Relaxed structures from a DFT study of these cases:
- N on O's site with added F near the interface of amorphous Al2O3 on amorphous InGaZnO4
- N on O's site near the interface of amorphous Al2O3 on amorphous InGaZnO4

They can include metastable forms and reference structures, such as a clean host or a free molecule. Learned potentials proposed many of the starting structures, and made any amorphous part.

A periodic cell (Al52Ga20In20NO157Zn20, charge +2, net moment 1 μB), relaxed in r2SCAN:
270
Lattice="11 0 0 0 11 0 0 0 25.6374" pbc="T T T"
Ga 8.271 3.656 0.286
O 7.562 9.437 0.267
O 0.255 9.879 0.275
In 2.532 3.861 0.489
Zn 6.852 0.198 0.607
Zn 3.572 0.444 0.649
O 5.658 7.146 0.656
Ga 5.735 5.257 0.978
O 8.945 5.261 1.005
In 10.914 6.093 1.078
In 3.516 7.445 1.121
O 1.357 7.66 1.141
In 9.394 9.037 1.118
O 5.887 3.139 1.172
O 3.881 5.234 1.464
O 3.315 9.717 1.55
O 3.088 2.132 1.596
O 8.994 2.593 1.625
Zn 10.899 2.827 1.694
O 0.355 0.912 1.77
Zn 1.452 9.594 1.87
O 5.644 0.201 2.194
O 0.844 4.439 2.163
O 9.7 7.42 2.524
Ga 5.758 1.986 2.552
O 8.804 10.37 2.717
O 6.383 5.437 2.793
Zn 8.487 5.661 2.863
O 4.269 7.652 3.094
Ga 10.378 0.213 3.164
Ga 2.818 1.913 3.376
Zn 4.574 4.633 3.366
In 4.335 9.835 3.399
Zn 8.711 2.742 3.523
O 0.471 9.667 3.571
O 1.197 6.702 3.81
O 7.045 1.839 3.897
O 4.567 2.662 3.852
Ga 1.244 4.828 3.938
Ga 10.816 7.892 3.945
In 6.113 7.207 4.025
O 2.957 0.272 4.111
O 9.226 4.449 4.211
O 1.591 2.881 4.283
O 9.946 1.432 4.428
O 3.117 5.066 4.54
In 7.561 10.833 4.517
Zn 3.009 7.058 4.584
O 6.036 9.311 4.578
O 7.915 6.89 4.981
Zn 1.708 10.124 5.098
O 3.151 8.856 5.267
Ga 5.728 2.273 5.449
Zn 10.937 2.646 5.575
O 6.353 4.006 5.604
O 10.611 7.943 5.738
O 0.627 4.639 5.784
O 4.998 6.743 5.782
In 8.2 4.986 5.915
O 8.905 10.137 5.932
O 6.479 0.748 6.163
In 2.602 3.752 6.153
O 4.132 2.3 6.576
Zn 0.168 6.287 6.614
In 8.682 8.165 6.59
In 4.804 8.666 6.55
Zn 5.349 5.206 6.838
O 1.008 10.479 6.868
O 1.357 2.269 7.043
O 9.622 2.379 7.18
Zn 2.712 0.768 7.313
In 9.955 0.196 7.376
O 9.28 6.122 7.36
O 1.567 7.162 7.637
O 6.803 8.717 7.56
O 4.158 10.388 7.683
O 3.696 4.643 7.807
Ga 0.983 8.87 7.874
N 6.838 4.678 8.109
In 6.319 10.882 8.08
Ga 4.34 2.857 8.407
O 10.171 8.956 8.429
In 7.964 2.678 8.528
O 4.346 7.762 8.636
O 8.291 0.341 8.731
O 5.95 1.917 8.744
In 0.229 2.937 8.694
Zn 2.913 6.322 8.707
O 7.12 5.555 9.062
O 3.057 1.668 9.181
Zn 9.225 5.726 9.302
O 1.968 9.561 9.328
O 10.873 0.931 9.372
In 6.329 7.737 9.427
Ga 3.805 9.451 9.382
O 9.5 3.817 9.585
O 1.564 4.015 9.885
O 5.585 9.866 9.939
Zn 1.621 0.3 9.992
Ga 9.903 8.223 10.121
O 4.562 3.514 10.243
O 8.184 7.505 10.288
O 10.705 6.599 10.357
In 9.259 0.407 10.664
Zn 5.901 2.061 10.723
O 2.946 6.404 10.709
O 7.848 2.001 10.757
Ga 2.728 2.837 10.772
Ga 4.259 5.103 11.093
O 5.543 6.395 11.238
O 9.889 9.565 11.391
O 1.937 1.382 11.532
In 1.105 5.468 11.482
O 3.441 9.377 11.59
In 9.12 3.305 11.697
Zn 7.624 6.656 12.002
Ga 4.299 7.676 11.966
Zn 5.284 10.355 11.955
O 3.08 4.164 12.233
O 5.227 1.214 12.266
O 10.934 3.867 12.268
O 7.977 4.845 12.429
O 5.892 8.582 12.403
O 10.013 1.187 12.584
Ga 0.85 1.312 12.975
Ga 9.87 9.009 13.178
Ga 2.355 9.21 13.202
O 0.615 8.326 13.32
O 3.28 7.456 13.44
O 8.362 7.897 13.366
O 0.891 5.655 13.632
Ga 5.99 1.953 13.746
O 5.767 3.814 13.81
O 1.524 10.814 13.808
O 7.809 2.349 13.854
Zn 3.893 4.26 13.959
Ga 6.772 8.672 14.015
Al 0.088 4.14 14.071
Al 7.643 4.208 14.051
O 0.997 2.603 14.232
O 6.553 10.469 14.223
Al 0.728 7.082 14.588
O 9.586 10.04 14.659
In 9.22 1.099 14.797
O 9.426 4.115 14.798
O 3.165 9.358 15.005
O 7.348 5.677 15.052
O 4.085 5.794 15.327
Al 3.662 7.632 15.291
O 5.711 7.732 15.33
O 5.365 1.551 15.474
O 10.255 7.328 15.522
Al 1.972 10.527 15.565
O 3.117 3.515 15.693
Al 6.259 0.055 15.838
O 1.988 6.931 15.762
Al 5.759 5.867 15.893
Al 8.699 6.542 15.9
Al 1.323 2.575 16.022
O 0.704 4.355 16.003
Al 2.402 5.191 16.093
O 2.234 1.096 16.248
Al 9.872 9.046 16.164
O 10.48 2.015 16.312
O 8.196 8.271 16.322
O 0.549 9.723 16.329
O 7.911 0.396 16.363
Al 4.609 2.853 16.456
Al 9.751 3.686 16.629
O 5.718 4.215 16.742
O 5.563 9.827 16.864
Al 6.549 8.286 16.998
O 8.047 2.952 17.224
O 8.918 5.281 17.161
O 3.935 7.751 17.296
O 6.587 6.456 17.449
Al 7.255 4.494 17.603
O 2.763 10.276 17.673
O 2.514 5.28 17.847
Al 7.911 1.318 17.854
Al 4.194 9.381 17.866
O 4.243 2.067 17.953
O 1.506 2.658 18.005
Al 1.031 9.672 18.039
Al 2.616 1.133 18.122
Al 2.725 6.956 18.343
O 10.153 9.179 18.417
O 10.309 3.595 18.453
O 6.465 0.662 18.643
Al 1.147 4.381 18.645
O 1.37 8.044 18.57
Al 10.895 1.892 18.719
O 0.869 0.281 18.806
O 9.343 0.94 18.797
O 6.79 8.582 18.754
O 0.118 5.827 18.854
Al 9.454 5.131 19.209
Al 7.216 6.861 19.2
O 7.483 4.827 19.331
Al 10.7 7.515 19.263
O 8.956 6.92 19.366
Al 5.091 1.608 19.482
O 4.554 9.405 19.642
Al 9.478 10.366 19.611
Al 6.377 10.051 19.803
O 3.315 0.962 19.878
O 3.456 6.792 19.944
O 1.875 4.286 20.336
O 5.992 2.873 20.444
O 5.955 6.455 20.392
O 0.464 1.966 20.456
O 7.999 10.266 20.496
Al 0.987 0.231 20.707
Al 6.16 4.68 20.793
Al 4.839 7.822 20.762
O 2.087 9.794 20.837
O 5.553 0.426 20.873
O 9.795 4.744 20.918
Al 3.752 10.549 20.928
O 0.125 7.527 20.989
O 10.464 10.369 21.034
Al 2.951 5.521 21.058
Al 1.313 3.045 21.492
O 6.195 8.859 21.461
O 4.372 4.614 21.634
Al 6.596 1.716 21.807
Al 0.051 5.829 21.81
Al 1.679 8.205 21.776
O 3.608 8.234 22.037
Al 7.614 9.659 22.116
O 8.277 2.349 22.217
O 1.814 6.298 22.159
O 7.216 4.869 22.286
Al 8.907 4.202 22.375
O 0.995 0.496 22.512
O 2.689 2.489 22.524
O 0.401 3.977 22.64
O 3.853 10.95 22.735
Al 10.618 10.248 22.848
Al 4.139 3.419 22.927
O 6.993 0.127 22.999
O 9.065 9.083 22.964
O 5.611 2.453 23.111
O 9.772 5.958 23.074
Al 2.458 0.867 23.313
O 0.782 8.883 23.281
O 5.029 6.415 23.632
Al 6.593 5.749 23.692
Al 4.128 7.873 23.662
Al 5.342 10.797 23.689
Al 8.695 1.688 23.831
Al 9.26 7.473 23.756
O 10 0.51 24.171
O 9.309 3.512 24.195
O 7.57 7.158 24.207
Al 0.091 3.884 24.338
O 5.344 9.109 24.257
O 4.059 3.499 24.703
O 2.808 7.976 24.79
O 2.125 0.505 24.965
Al 5.701 2.616 24.998
Al 1.03 8.384 25.02
O 7.491 1.913 25.139
O 6.675 4.566 25.063
O 5.169 0.798 25.153
O 1.024 5.102 25.189
O 10.252 7.655 25.22
Al 6.533 8.199 25.211
O 0.561 2.546 25.389
Al 0.425 0.706 25.529

A periodic cell (Al52Ga20In20NO157Zn20, charge +2, net moment 1 μB), relaxed in r2SCAN:
270
Lattice="11 0 0 0 11 0 0 0 25.6374" pbc="T T T"
Ga 8.289 3.676 0.276
O 7.561 9.462 0.273
O 0.272 9.899 0.257
In 2.528 3.876 0.487
Zn 6.874 0.224 0.682
Zn 3.551 0.515 0.66
O 5.691 7.158 0.681
Ga 5.752 5.262 0.984
O 8.958 5.285 0.989
In 10.935 6.119 1.09
In 3.538 7.48 1.101
O 1.38 7.694 1.139
In 9.408 9.081 1.091
O 5.899 3.162 1.19
O 3.883 5.263 1.438
O 3.122 2.18 1.645
O 9.012 2.603 1.605
O 3.35 9.786 1.556
O 0.362 0.929 1.747
Zn 10.919 2.845 1.681
Zn 1.477 9.636 1.85
O 0.866 4.45 2.161
O 5.787 0.268 2.355
O 9.706 7.475 2.489
Ga 5.821 2.081 2.631
O 8.801 10.428 2.694
O 6.367 5.433 2.817
Zn 8.481 5.749 2.827
O 4.248 7.679 3.077
Ga 10.387 0.24 3.151
Zn 4.481 4.707 3.317
Ga 2.88 1.975 3.434
In 4.332 9.876 3.416
Zn 8.795 2.784 3.505
O 0.49 9.706 3.549
O 1.155 6.708 3.786
O 4.622 2.772 3.921
Ga 10.813 7.939 3.918
O 7.096 2.012 3.998
Ga 1.21 4.833 3.957
In 6.096 7.235 3.998
O 9.312 4.519 4.114
O 2.99 0.328 4.156
O 1.622 2.918 4.313
O 9.999 1.473 4.414
Zn 2.964 7.093 4.547
In 7.505 10.893 4.471
O 3.082 5.117 4.552
O 6.022 9.322 4.577
O 7.935 6.914 4.883
Zn 1.697 10.178 5.104
O 3.121 8.883 5.227
Ga 5.789 2.363 5.551
Zn 0 2.621 5.596
O 5 6.754 5.746
O 10.61 8.005 5.706
O 0.627 4.663 5.811
In 8.314 5.03 5.822
O 8.87 10.178 5.881
O 6.554 3.974 6.136
O 6.446 0.746 6.157
In 2.636 3.837 6.211
In 8.664 8.201 6.525
In 4.754 8.676 6.522
O 4.164 2.378 6.615
Zn 0.187 6.347 6.583
O 0.988 10.511 6.872
Zn 5.454 5.423 7.031
O 1.37 2.321 7.054
O 9.582 2.375 7.178
Zn 2.742 0.827 7.32
O 9.305 6.165 7.264
In 9.932 0.186 7.36
O 6.779 8.697 7.511
O 1.574 7.204 7.606
O 4.132 10.391 7.671
O 3.766 4.704 7.859
Ga 0.966 8.898 7.877
In 6.307 10.817 8.064
O 10.142 8.947 8.403
Ga 4.407 2.895 8.456
N 6.925 5.489 8.531
In 7.941 2.531 8.578
O 4.272 7.783 8.582
O 8.284 0.287 8.734
In 0.176 2.961 8.681
Zn 2.869 6.342 8.716
O 5.921 1.792 8.791
O 6.542 4.247 8.883
O 3.041 1.672 9.161
Zn 8.961 5.705 9.166
In 6.252 7.637 9.331
O 1.943 9.566 9.339
O 10.842 0.948 9.365
Ga 3.782 9.457 9.381
O 9.409 3.827 9.53
Zn 1.605 0.325 9.945
O 1.526 3.999 9.877
O 5.576 9.792 9.927
Ga 9.843 8.141 10.064
O 8.109 7.397 10.201
O 4.492 3.423 10.327
O 10.621 6.516 10.275
In 9.277 0.36 10.691
O 2.894 6.387 10.704
O 7.85 1.927 10.794
Zn 5.883 1.992 10.751
Ga 2.678 2.811 10.774
Ga 4.191 5.062 11.084
O 5.495 6.345 11.154
In 1.024 5.451 11.443
O 9.816 9.472 11.352
O 1.918 1.346 11.529
In 9.061 3.344 11.637
O 3.454 9.341 11.589
Ga 4.283 7.632 11.943
Zn 7.545 6.664 11.979
Zn 5.321 10.274 11.952
O 10.888 3.804 12.242
O 3.01 4.163 12.249
O 5.236 1.132 12.289
O 7.922 4.847 12.425
O 5.91 8.479 12.406
O 10.019 1.086 12.613
Ga 0.846 1.267 12.981
Ga 9.859 8.964 13.151
Ga 2.363 9.184 13.202
O 0.615 8.308 13.302
O 3.281 7.424 13.434
O 8.361 7.843 13.362
O 0.815 5.634 13.584
Ga 5.983 1.917 13.749
O 5.743 3.774 13.811
O 1.544 10.785 13.819
O 7.799 2.326 13.854
Zn 3.872 4.23 13.949
Al 0.06 4.104 14.045
Al 7.622 4.182 14.046
Ga 6.775 8.614 14.03
O 0.988 2.58 14.217
O 6.543 10.408 14.223
Al 0.717 7.049 14.558
O 9.575 9.995 14.635
In 9.218 1.062 14.776
O 9.409 4.106 14.792
O 3.162 9.319 15.013
O 7.329 5.641 15.06
O 4.078 5.76 15.33
Al 3.654 7.594 15.287
O 5.704 7.696 15.344
O 5.363 1.511 15.478
O 10.251 7.295 15.504
Al 1.973 10.492 15.578
O 3.11 3.482 15.693
O 1.976 6.889 15.731
Al 6.258 0.014 15.832
Al 5.747 5.836 15.908
Al 8.7 6.5 15.881
Al 1.314 2.55 16.009
O 0.697 4.33 15.987
Al 2.394 5.159 16.091
Al 9.867 9.008 16.125
O 2.22 1.07 16.25
O 10.47 1.994 16.295
O 8.194 8.231 16.314
O 0.532 9.696 16.333
O 7.909 0.364 16.352
Al 4.605 2.82 16.454
Al 9.743 3.662 16.621
O 5.709 4.183 16.753
O 5.563 9.795 16.871
Al 6.55 8.255 17.003
O 8.043 2.927 17.221
O 8.914 5.258 17.161
O 3.922 7.723 17.294
O 6.576 6.428 17.463
Al 7.251 4.467 17.607
O 2.752 10.247 17.667
Al 7.913 1.291 17.843
O 2.506 5.259 17.844
Al 4.184 9.354 17.862
O 4.236 2.035 17.953
O 1.5 2.638 18.004
Al 1.014 9.647 18.045
Al 2.607 1.109 18.122
Al 2.721 6.931 18.348
O 10.306 3.574 18.451
O 10.159 9.157 18.455
O 6.468 0.644 18.645
Al 1.147 4.359 18.648
O 1.368 8.019 18.573
Al 10.894 1.874 18.722
O 0.871 0.263 18.809
O 9.344 0.92 18.794
O 6.801 8.56 18.757
O 0.119 5.804 18.87
Al 9.454 5.106 19.213
Al 7.218 6.838 19.202
O 7.482 4.797 19.338
Al 10.696 7.495 19.272
O 8.956 6.891 19.372
Al 5.087 1.585 19.482
O 4.558 9.386 19.638
Al 9.48 10.354 19.623
Al 6.382 10.033 19.799
O 3.311 0.937 19.885
O 3.462 6.773 19.944
O 1.889 4.271 20.335
O 5.958 6.436 20.395
O 0.469 1.957 20.459
O 5.977 2.855 20.455
O 7.999 10.258 20.505
Al 0.998 0.222 20.708
Al 6.159 4.663 20.796
Al 4.846 7.808 20.754
O 2.09 9.78 20.844
O 5.552 0.405 20.875
O 9.794 4.724 20.927
Al 3.761 10.526 20.94
O 0.12 7.514 20.998
O 10.468 10.372 21.044
Al 2.957 5.508 21.063
Al 1.324 3.035 21.491
O 6.202 8.84 21.462
O 4.379 4.609 21.654
Al 6.589 1.699 21.812
Al 0.056 5.814 21.813
Al 1.679 8.194 21.775
O 3.619 8.234 22.03
Al 7.611 9.652 22.124
O 8.267 2.344 22.22
O 1.822 6.296 22.158
O 7.21 4.865 22.293
Al 8.894 4.191 22.375
O 1.006 0.49 22.517
O 2.701 2.481 22.522
O 0.432 3.987 22.639
Al 10.623 10.248 22.849
O 3.868 10.943 22.756
Al 4.146 3.408 22.939
O 6.996 0.124 23.01
O 9.069 9.085 22.971
O 5.607 2.425 23.13
O 9.781 5.95 23.083
Al 2.47 0.865 23.31
O 0.787 8.881 23.278
Al 6.598 5.758 23.695
O 5.035 6.425 23.658
Al 4.144 7.89 23.655
Al 5.353 10.811 23.726
Al 8.688 1.685 23.833
Al 9.274 7.472 23.757
O 10.005 0.521 24.172
O 9.316 3.514 24.185
O 7.582 7.164 24.21
Al 0.095 3.915 24.331
O 5.358 9.114 24.266
O 4.065 3.488 24.717
O 2.824 8.007 24.785
O 2.133 0.538 24.968
Al 5.713 2.616 25.02
Al 1.04 8.396 25.014
O 7.497 1.925 25.15
O 6.683 4.572 25.065
O 5.189 0.794 25.212
O 1.028 5.13 25.189
O 10.268 7.669 25.217
Al 6.551 8.208 25.218
O 0.578 2.574 25.378
Al 0.426 0.73 25.513

A periodic cell (Al52Ga20In20NO157Zn20, charge +2, net moment 1 μB), relaxed in r2SCAN:
270
Lattice="11 0 0 0 11 0 0 0 25.6374" pbc="T T T"
Ga 8.283 3.652 0.269
O 7.561 9.441 0.266
O 0.266 9.88 0.271
In 2.529 3.848 0.48
Zn 6.859 0.203 0.623
Zn 3.578 0.451 0.654
O 5.675 7.143 0.668
Ga 5.746 5.249 0.975
O 8.956 5.258 0.983
In 10.925 6.094 1.078
In 3.528 7.447 1.109
O 1.368 7.661 1.139
In 9.399 9.045 1.101
O 5.892 3.141 1.173
O 3.882 5.232 1.444
O 3.115 2.138 1.613
O 9.004 2.581 1.601
O 3.328 9.721 1.552
Zn 10.905 2.825 1.686
O 0.366 0.912 1.765
Zn 1.461 9.59 1.867
O 5.671 0.217 2.227
O 0.859 4.43 2.156
O 9.695 7.429 2.504
Ga 5.769 2.008 2.57
O 8.805 10.38 2.702
O 6.375 5.417 2.802
Zn 8.481 5.682 2.827
O 4.26 7.633 3.091
Ga 10.386 0.207 3.156
Zn 4.508 4.652 3.317
Ga 2.842 1.915 3.392
In 4.34 9.829 3.399
Zn 8.733 2.728 3.497
O 0.476 9.663 3.567
O 1.163 6.688 3.799
O 7.056 1.87 3.921
O 4.589 2.699 3.877
Ga 1.219 4.815 3.94
Ga 10.795 7.895 3.939
In 6.112 7.194 4.021
O 2.974 0.272 4.124
O 9.276 4.45 4.129
O 1.606 2.878 4.288
O 9.96 1.43 4.416
O 3.1 5.081 4.548
In 7.546 10.829 4.502
Zn 2.972 7.062 4.554
O 6.038 9.293 4.556
O 7.935 6.875 4.945
Zn 1.71 10.123 5.101
O 3.147 8.842 5.25
Ga 5.749 2.272 5.476
Zn 10.954 2.612 5.576
O 10.592 7.933 5.73
O 6.471 3.953 5.806
O 0.617 4.621 5.787
In 8.294 4.973 5.848
O 5.05 6.725 5.8
O 8.903 10.123 5.898
O 6.461 0.718 6.158
In 2.603 3.754 6.158
In 4.786 8.653 6.548
O 4.144 2.32 6.581
Zn 0.168 6.281 6.605
In 8.663 8.154 6.582
Zn 5.351 5.18 6.839
O 0.985 10.463 6.86
O 1.359 2.255 7.036
O 9.592 2.373 7.16
Zn 2.702 0.758 7.325
O 9.289 6.071 7.324
In 9.932 0.17 7.362
O 6.783 8.74 7.526
O 1.55 7.159 7.624
O 4.128 10.385 7.664
O 3.718 4.65 7.81
Ga 0.952 8.859 7.876
In 6.288 10.866 8.086
O 6.801 4.637 8.274
Ga 4.332 2.859 8.422
O 10.131 8.925 8.408
In 7.972 2.595 8.56
O 4.3 7.771 8.609
O 8.274 0.324 8.725
O 5.958 1.934 8.738
In 0.221 2.895 8.691
Zn 2.89 6.325 8.703
N 7.199 5.661 9.063
O 3.053 1.661 9.182
O 10.853 0.891 9.349
Zn 9.173 5.638 9.301
O 1.941 9.549 9.323
In 6.303 7.669 9.365
Ga 3.779 9.443 9.376
O 9.482 3.72 9.587
O 1.534 3.986 9.877
O 5.538 9.88 9.924
Zn 1.592 0.272 10.008
Ga 9.82 8.211 10.111
O 4.536 3.519 10.254
O 10.575 6.555 10.344
O 8.062 7.781 10.425
In 9.251 0.368 10.671
Zn 5.875 2.08 10.738
O 2.859 6.369 10.678
O 7.819 1.947 10.782
Ga 2.708 2.827 10.779
Ga 4.192 5.114 11.105
O 5.477 6.392 11.289
O 9.993 9.566 11.379
O 1.91 1.369 11.526
In 1.04 5.456 11.453
O 3.422 9.365 11.592
In 9.08 3.265 11.729
Zn 5.27 10.368 11.916
Zn 7.638 6.672 11.982
Ga 4.325 7.703 12.016
O 3.047 4.141 12.245
O 5.208 1.217 12.277
O 10.9 3.853 12.262
O 7.963 4.853 12.425
O 5.881 8.626 12.443
O 10 1.177 12.582
Ga 0.836 1.303 12.979
Ga 9.877 9.008 13.163
Ga 2.343 9.207 13.205
O 0.616 8.323 13.329
O 8.371 7.901 13.388
O 3.264 7.451 13.45
O 0.861 5.655 13.609
Ga 5.996 1.934 13.756
O 7.816 2.355 13.841
O 5.766 3.799 13.826
O 1.519 10.813 13.814
Zn 3.896 4.252 13.954
Ga 6.79 8.698 14.03
Al 0.076 4.138 14.063
Al 7.629 4.218 14.051
O 0.987 2.602 14.227
O 6.591 10.499 14.249
Al 0.726 7.071 14.582
O 9.595 10.043 14.646
In 9.212 1.095 14.802
O 9.418 4.122 14.8
O 3.16 9.357 15.01
O 7.343 5.68 15.06
O 4.087 5.795 15.326
Al 3.657 7.632 15.294
O 5.715 7.742 15.337
O 5.379 1.555 15.492
O 10.258 7.325 15.524
Al 1.968 10.527 15.57
O 3.118 3.513 15.693
O 1.984 6.922 15.758
Al 6.273 0.064 15.865
Al 5.757 5.876 15.899
Al 8.701 6.544 15.896
Al 1.319 2.575 16.017
O 0.705 4.356 15.996
Al 2.406 5.187 16.092
Al 9.875 9.045 16.141
O 2.229 1.097 16.25
O 10.476 2.019 16.31
O 8.201 8.276 16.325
O 0.543 9.726 16.338
O 7.928 0.395 16.385
Al 4.612 2.86 16.461
Al 9.75 3.691 16.628
O 5.714 4.224 16.753
O 5.565 9.83 16.875
Al 6.554 8.29 17.002
O 8.046 2.959 17.227
O 8.92 5.287 17.163
O 3.932 7.752 17.296
O 6.59 6.462 17.456
Al 7.256 4.502 17.605
O 2.76 10.277 17.677
O 2.516 5.279 17.846
Al 7.919 1.329 17.867
Al 4.19 9.382 17.866
O 4.24 2.07 17.956
O 1.506 2.66 18.006
Al 1.026 9.673 18.047
Al 2.614 1.135 18.123
Al 2.724 6.955 18.342
O 10.162 9.182 18.447
O 10.312 3.599 18.453
O 6.468 0.67 18.645
Al 1.151 4.383 18.646
O 1.374 8.045 18.575
Al 10.899 1.898 18.726
O 0.872 0.285 18.813
O 9.347 0.951 18.814
O 6.797 8.586 18.759
O 0.124 5.83 18.863
Al 9.458 5.133 19.21
Al 7.221 6.865 19.203
O 7.485 4.828 19.335
Al 10.702 7.52 19.27
O 8.96 6.92 19.373
Al 5.09 1.611 19.482
O 4.558 9.407 19.643
Al 9.483 10.374 19.622
Al 6.381 10.055 19.803
O 3.317 0.963 19.882
O 3.463 6.792 19.941
O 1.886 4.287 20.335
O 5.991 2.876 20.446
O 5.961 6.458 20.396
O 0.47 1.971 20.463
O 8.001 10.271 20.501
Al 0.992 0.235 20.713
Al 6.165 4.682 20.791
Al 4.844 7.826 20.757
O 2.09 9.796 20.841
O 5.556 0.428 20.874
O 9.8 4.741 20.92
Al 3.756 10.549 20.93
O 0.126 7.527 20.997
O 10.467 10.379 21.046
Al 2.959 5.524 21.057
Al 1.327 3.048 21.491
O 6.198 8.862 21.465
O 4.379 4.619 21.64
Al 6.597 1.717 21.804
Al 0.058 5.826 21.811
Al 1.683 8.205 21.776
O 3.614 8.234 22.035
Al 7.619 9.659 22.118
O 8.278 2.347 22.212
O 1.821 6.301 22.158
O 7.219 4.869 22.286
Al 8.907 4.197 22.371
O 1.004 0.497 22.521
O 2.7 2.488 22.523
O 0.419 3.985 22.639
O 3.862 10.948 22.741
Al 4.147 3.419 22.928
Al 10.625 10.248 22.852
O 7.003 0.128 23.005
O 9.07 9.082 22.966
O 5.615 2.448 23.113
O 9.779 5.953 23.078
Al 2.469 0.868 23.315
O 0.789 8.884 23.282
O 5.035 6.417 23.647
Al 6.599 5.75 23.691
Al 4.135 7.876 23.658
Al 5.352 10.797 23.695
Al 8.692 1.677 23.824
Al 9.268 7.471 23.754
O 10.005 0.509 24.175
O 9.317 3.505 24.185
O 7.578 7.157 24.208
Al 0.097 3.89 24.332
O 5.349 9.107 24.261
O 4.064 3.492 24.704
O 2.816 7.981 24.787
O 2.137 0.512 24.97
Al 5.707 2.612 24.999
Al 1.038 8.383 25.016
O 7.494 1.914 25.135
O 6.682 4.563 25.059
O 5.178 0.794 25.164
O 1.029 5.106 25.186
O 10.261 7.656 25.216
Al 6.539 8.196 25.212
O 0.576 2.551 25.383
Al 0.433 0.708 25.525
